Relaxed crystal structures

Sr9In4H (I4/m), relaxed in r2SCAN+rVV10:
{"group": "I4/m", "cell": {"a": 13.315, "c": 5.653}, "sites": [["Sr", "2a", 0, 0, 0], ["Sr", "8h", 0.1125, 0.3761, 0], ["Sr", "8h", 0.3171, 0.604, 0], ["In", "8h", 0.0986, 0.7618, 0], ["H", "2b", 0, 0, 0.5]]}

Sr8Cu3In4N5 (Immm), relaxed in r2SCAN+rVV10:
{"group": "Immm", "cell": {"a": 3.801, "b": 12.325, "c": 18.845}, "sites": [["Sr", "8l", 0, 0.3474, 0.4022], ["Sr", "8l", 0, 0.3525, 0.2108], ["Cu", "2a", 0, 0, 0], ["Cu", "4i", 0, 0, 0.192], ["In", "4g", 0, 0.3499, 0], ["In", "4i", 0, 0, 0.4174], ["N", "2b", 0, 0.5, 0.5], ["N", "8l", 0, 0.1511, 0.1942]]}

LiSr2InGe2 (Pnma), relaxed in r2SCAN+rVV10:
{"group": "Pnma", "cell": {"a": 7.467, "b": 4.6, "c": 17.388}, "sites": [["Li", "4c", 0.0163, 0.25, 0.067], ["Sr", "4c", 0.1568, 0.25, 0.5604], ["Sr", "4c", 0.498, 0.25, 0.722], ["In", "4c", 0.1691, 0.25, 0.3459], ["Ge", "4c", 0.2226, 0.25, 0.9337], ["Ge", "4c", 0.2892, 0.25, 0.1862]]}

Sr3In4Pb (Cmcm), relaxed in PBEsol:
{"group": "Cmcm", "cell": {"a": 5.072, "b": 11.758, "c": 16.388}, "sites": [["Sr", "4c", 0, 0.1379, 0.25], ["Sr", "8f", 0, 0.4085, 0.1079], ["In", "8f", 0, 0.1141, 0.0361], ["In", "8f", 0, 0.2933, 0.5968], ["Pb", "4c", 0, 0.8471, 0.25]]}
